Relaxed surfaces of CuNi5S4 (C2)

Miller indices refer to the conventional cell with roughly a = 9.9 Å, b = 5.7 Å, c = 5.7 Å, beta = 125.8°. A slab's termination, or an adsorbate's site, needn't be the most stable one. Unless it was free, the lattice is the bulk crystal's, which may come from another functional.

A (11-1) slab (3 Cu, 15 Ni and 12 S atoms), relaxed in PBEsol with the first 10 atoms held:
30
Lattice="5.6839 0 0 -0.0628 5.7028 0 0 0 24.3675" pbc="T T F"
Cu 2.2 3.434 11.117
Ni 5.045 0.611 11.158
S 4.371 2.718 11.213
S 1.412 5.648 11.213
Ni 2.865 1.349 12.211
Ni 0.022 4.168 12.197
S 4.251 5.591 13.117
S 1.444 2.742 13.234
Ni 2.168 4.878 13.206
Ni 5.031 2.034 13.25
Cu 5.253 0.753 7.129
S 4.309 2.786 7.129
S 1.544 5.531 7.088
Ni 2.276 3.518 7.241
Ni 2.91 1.328 8.096
Ni 0 4.252 8.105
S 1.421 2.77 9.063
Ni 5.008 2.112 9.187
Ni 2.126 4.974 9.232
S 4.243 5.636 9.176
Cu 5.156 0.466 15.118
Ni 2.247 3.366 15.175
S 4.377 2.766 15.266
S 1.602 5.522 15.274
Ni 3.01 1.281 16.281
Ni 0.114 4.16 16.3
Ni 5.272 1.918 17.084
S 1.579 2.751 17.246
Ni 2.408 4.762 17.162
S 4.396 5.619 17.326

A (10-1) slab (8 Cu, 40 Ni and 32 S atoms), relaxed in PBEsol:
80
Lattice="8.0074 0 0 0 11.3286 0 0 0 25.7093" pbc="T T F"
S 4.416 7.886 6.66
S 4.438 2.857 7.882
Ni 2.685 7.587 7.86
Ni 5.741 7.244 8.14
Ni 4.346 9.321 8.167
S 0.667 2.897 8.343
Ni 2.482 1.705 8.411
S 0.865 8.54 8.426
S 3.12 11.014 8.42
S 7.096 0.261 8.51
S 2.847 5.572 8.544
S 6.894 5.556 8.53
Ni 6.414 2.321 8.566
Cu 6.781 9.32 8.651
Ni 4.88 4.749 9.006
Ni 1.067 10.649 9.133
Ni 0.882 4.897 9.174
Ni 5.134 11.325 9.302
Ni 7.787 7.143 9.815
Cu 3.994 7.165 9.865
Ni 0.217 1.53 10.005
Cu 4.323 2.307 9.977
Ni 6.903 4.876 10.639
Ni 3.129 10.704 10.605
Ni 2.947 4.948 10.68
Ni 7.078 10.713 10.717
S 0.928 5.739 11.227
S 1.139 0.061 11.338
S 6.965 8.543 11.333
S 4.982 5.635 11.367
S 2.99 8.597 11.382
S 5.096 0.079 11.486
S 7.065 2.77 11.495
S 2.998 2.926 11.621
Ni 0.976 7.825 11.971
Ni 4.996 7.794 12.003
Ni 1.078 2.135 12.246
Ni 5.089 2.124 12.255
Cu 7.993 4.392 12.848
Ni 4.031 10.006 12.803
Ni 4.031 4.342 12.907
Cu 0.069 10.057 12.862
Ni 2.973 7.788 13.455
Ni 6.985 7.799 13.463
Ni 3.066 2.13 13.706
Ni 7.087 2.161 13.739
S 5.064 8.59 14.088
S 2.966 5.743 14.223
S 0.997 8.434 14.215
S 5.072 2.933 14.327
S 3.08 11.299 14.342
S 1.097 2.879 14.377
S 6.924 5.725 14.371
S 7.134 0.075 14.482
Ni 0.984 5.049 14.993
Ni 5.115 10.612 15.029
Ni 4.933 5.04 15.105
Ni 1.159 10.54 15.071
Ni 7.845 7.194 15.704
Cu 3.739 7.971 15.733
Cu 4.068 1.501 15.845
Ni 0.276 1.479 15.894
Ni 2.928 5.661 16.407
Ni 7.181 10.561 16.536
Ni 6.995 4.985 16.576
Ni 3.182 10.413 16.704
Cu 1.281 3.656 17.058
Ni 1.648 7.986 17.143
S 0.966 5.925 17.199
S 1.169 11.22 17.179
S 5.216 11.236 17.165
S 7.198 2.876 17.283
S 4.942 5.35 17.289
Ni 5.58 7.37 17.298
S 7.395 8.561 17.366
Ni 3.716 3.656 17.543
Ni 2.321 1.579 17.57
Ni 5.377 1.923 17.849
S 3.624 8.521 17.827
S 3.647 2.222 19.05

A (100) slab (3 Cu, 15 Ni and 12 S atoms), relaxed in PBEsol:
30
Lattice="5.6643 0 0 0 5.7847 0 0 0 24.1903" pbc="T T F"
S 2.894 1.34 7.034
S 5.656 4.154 7.001
Ni 0.895 2.182 7.234
Ni 3.691 5.092 7.218
Cu 1.323 5.725 8.012
Ni 4.223 2.851 8.063
Ni 3.504 0.741 9.14
S 5.604 1.496 9.109
Ni 0.722 3.65 9.137
S 2.859 4.304 9.103
S 2.748 1.352 11.086
Ni 0.668 2.157 11.083
S 0.001 4.329 11.085
Ni 3.54 5.027 11.084
Cu 4.125 2.873 12.095
Ni 1.347 5.766 12.095
Ni 3.54 0.72 13.107
S 0.001 1.418 13.106
Ni 0.668 3.59 13.107
S 2.748 4.395 13.105
Ni 3.504 5.006 15.05
S 2.859 1.443 15.087
Ni 0.722 2.097 15.054
S 5.604 4.251 15.081
Ni 4.223 2.896 16.127
Cu 1.323 0.022 16.178
Ni 3.691 0.655 16.972
Ni 0.895 3.564 16.957
S 5.656 1.593 17.189
S 2.894 4.406 17.156

A (31-1) slab (8 Cu, 40 Ni and 32 S atoms), relaxed in PBEsol with the first 30 atoms held:
80
Lattice="9.8333 0 0 3.3804 9.3588 0 0 0 25.5764" pbc="T T F"
S 6.603 2.843 11.305
S 3.377 7.522 11.305
S 3.251 0.574 11.383
S 9.902 1.836 11.359
S 3.278 4.106 11.363
S 9.858 5.254 11.383
S 6.675 6.515 11.359
S 9.885 8.785 11.363
Cu 8.686 0.013 12.019
Ni 2.106 2.353 12.048
Cu 5.459 4.692 12.019
Ni 8.713 7.032 12.048
Ni 6.571 1.2 12.772
Ni 9.846 3.557 12.804
Ni 3.344 5.879 12.772
Ni 6.62 8.237 12.804
Ni 10.23 1.19 13.507
Ni 3.742 3.546 13.499
Ni 7.003 5.87 13.507
Ni 10.349 8.226 13.499
S 8.19 0.628 14.234
S 5.008 1.89 14.21
S 1.709 2.896 14.156
S 8.217 4.159 14.214
S 4.964 5.308 14.234
S 11.614 6.569 14.21
S 8.316 7.576 14.156
S 4.991 8.839 14.214
Cu 3.791 0.066 14.87
Cu 10.398 4.746 14.87
Ni 5.647 0.863 8.046
S 7.717 6.951 7.977
S 1.107 2.577 8.147
S 7.643 0.33 8.213
Ni 5.645 7.183 8.212
S 4.417 5.178 8.313
S 8.248 3.92 8.501
Ni 6.515 5.026 8.487
S 11.272 6.564 8.554
Ni 9.563 7.866 8.587
S 4.488 8.912 8.587
S 4.059 1.914 8.801
Ni 2.811 3.669 8.984
Cu 10.358 4.574 8.967
Cu 7.235 8.906 8.987
Ni 7.133 2.278 9.225
Ni 3.525 7.001 9.157
Ni 9.42 1.124 9.269
Ni 2.022 1.278 9.673
Ni 4.998 3.57 9.927
Ni 8.316 5.859 9.871
Ni 11.488 8.283 9.977
Ni 5.277 1.107 10.555
Ni 8.687 3.518 10.639
Ni 11.856 5.786 10.597
Ni 5.406 8.19 10.579
Ni 7.039 2.426 14.893
Ni 3.798 7.092 14.883
Ni 1.64 1.241 15.632
Ni 8.371 5.939 15.575
Ni 5.034 3.67 15.653
Ni 11.524 8.261 15.658
Ni 5.367 1.137 16.468
Ni 8.681 3.553 16.505
Ni 5.366 8.291 16.459
Ni 11.88 5.976 16.564
Cu 7.972 1.088 16.816
Ni 3.334 2.543 16.843
Ni 7.914 8.111 16.802
Ni 11.072 3.705 17.038
Ni 4.523 5.961 16.983
S 3.295 7.766 17.033
S 6.547 2.85 17.104
Cu 6.711 4.962 17.061
S 9.771 5.435 17.146
S 10.022 1.878 17.202
S 9.953 8.731 17.159
S 3.272 0.521 17.263
S 3.205 4.439 17.677
S 6.407 6.905 17.807
